Relaxed structures from a DFT study of the aqueous cleavage of the Y-O bond of YCl2(H2O)-OY(OH)2(H2O) (a cluster model of Y2O3) by F⁻; 3 further explicit waters

They can include metastable forms and fragments. Learned potentials proposed many of the starting structures.

The reactants' complex (2 Cl, 1 F, 12 H, 8 O and 2 Y atoms, charge -1, singlet), relaxed in B3LYP-D4 in a continuum of water:
25
pbc="F F F"
O 3.808 1.297 0.626
Y 1.779 0.639 0.446
O 0.916 -0.302 2.228
O 0.659 2.628 1.069
O 0.282 0.741 -1.221
Y -1.909 0.365 -0.769
O -1.791 1.984 0.703
Cl -2.662 1.775 -2.897
Cl -4.403 -0.452 -0.222
F 0.094 -2.906 -0.739
O 2.194 -1.532 -0.406
O -1.152 -1.211 0.856
O -1.538 -1.571 -2.169
H 4.457 1.632 -0.006
H 0.697 0.23 3.005
H -0.351 2.437 0.986
H 0.805 2.972 1.963
H -2.371 2.103 1.466
H 0.58 0.487 -2.106
H 1.379 -2.119 -0.552
H 2.853 -2.082 0.044
H -0.706 -1.949 0.364
H -0.439 -0.865 1.48
H -0.894 -2.186 -1.698
H -2.287 -2.116 -2.453

The products' complex (2 Cl, 1 F, 12 H, 8 O and 2 Y atoms, charge -1, singlet), relaxed in B3LYP-D4 in a continuum of water:
25
pbc="F F F"
O 0.903 -0.157 2.126
Y 1.916 0.329 0.235
O 3.761 1.365 0.603
O 2.506 -1.715 -0.305
O 0.736 0.276 -1.839
Y -2.676 -0.149 -0.141
O -1.525 1.472 -1.049
Cl -3.947 -0.752 -2.389
Cl -4.861 0.551 1.152
F -1.677 -2.013 -0.115
O 0.525 2.32 0.343
O -1.608 0.15 1.925
O 0.412 -2.458 -1.784
H -0.583 0.015 2.029
H 4.664 1.041 0.493
H 0.545 -0.678 -2.025
H 2.923 -2.341 0.302
H -1.929 2.086 -1.677
H -0.153 0.708 -1.693
H 0.277 2.609 1.234
H -0.337 2.116 -0.14
H 1.12 -0.969 2.605
H -1.849 0.904 2.484
H 1.212 -2.324 -1.199
H -0.355 -2.386 -1.174

An intermediate (2 Cl, 1 F, 12 H, 8 O and 2 Y atoms, charge -1, singlet), relaxed in B3LYP-D4 in a continuum of water:
25
pbc="F F F"
O 3.455 1.011 1.427
Y 1.508 0.41 0.73
O 0.775 -1.671 0.932
O 0.181 1.33 2.26
O 0.105 1.23 -0.831
Y -2.059 0.58 -0.935
O -2.038 1.789 1.1
Cl -2.562 2.486 -2.715
Cl -4.656 0.112 -0.482
F -1.584 -0.904 -2.396
O 2.589 -0.311 -1.362
O -1.751 -1.268 0.557
O 0.706 -2.214 -1.759
H 4.204 1.449 1.004
H 1.041 -2.345 1.572
H 0.47 2.043 2.844
H -1.156 1.64 1.628
H -2.764 1.658 1.728
H 0.509 1.328 -1.706
H 1.984 -1.027 -1.697
H 3.462 -0.722 -1.273
H -0.78 -1.492 0.772
H -2.199 -1.175 1.411
H -0.125 -1.766 -2.039
H 0.685 -2.171 -0.769

An intermediate (2 Cl, 1 F, 12 H, 8 O and 2 Y atoms, charge -1, singlet), relaxed in B3LYP-D4 in a continuum of water:
25
pbc="F F F"
O 1.855 -0.253 1.596
Y 0.27 1.219 1.294
O 0.256 2.506 2.955
O 1.13 2.499 -0.286
O -1.105 0.391 -0.605
Y -0.624 -1.979 -1.313
O -1.201 -2.35 0.774
Cl -3.106 -1.864 -2.271
Cl 0.507 -0.877 -3.548
F -0.274 -3.954 -1.926
O -1.386 -0.242 2.188
O 1.583 -1.661 -0.528
O -0.274 2.047 -2.424
H 2.774 -0.006 1.766
H 0.114 3.167 3.639
H -0.932 1.044 -1.365
H 1.557 3.352 -0.133
H -0.941 -3.146 1.257
H -2.051 0.468 -0.393
H -1.34 -1.144 1.683
H -1.321 -0.445 3.133
H 2.21 -1.323 -1.186
H 1.75 -1.12 0.331
H 0.175 1.353 -2.944
H 0.376 2.316 -1.694

A reactant or product on its own (2 Cl, 6 H, 5 O and 2 Y atoms, singlet), relaxed in B3LYP-D4 in a continuum of water:
15
pbc="F F F"
O -1.137 -1.425 -0.744
Y -0.395 0.688 -1.357
O -1.935 2.121 -1.059
O 0.537 0.737 -3.258
O 1.119 0.921 0.282
Y 1.143 -0.282 2.115
O -0.315 -1.766 1.666
Cl 0.419 1.149 4.139
Cl 3.425 -1.382 2.652
H -0.9 -2.186 -1.298
H -2.452 2.626 -1.7
H 1.802 1.6 0.169
H 0.339 1.222 -4.07
H -0.853 -1.652 0.215
H -0.796 -2.371 2.247

A reactant or product on its own (2 Cl, 1 F, 2 H, 1 O and 1 Y atoms, singlet), relaxed in B3LYP-D4 in a continuum of water:
7
pbc="F F F"
O -0.868 1.261 0.47
Y 0.35 -0.52 -0.383
F -0.853 -1.821 -1.41
Cl 2.356 0.076 -1.874
Cl 1.365 -2.036 1.416
H -1.829 1.201 0.609
H -0.522 1.839 1.171
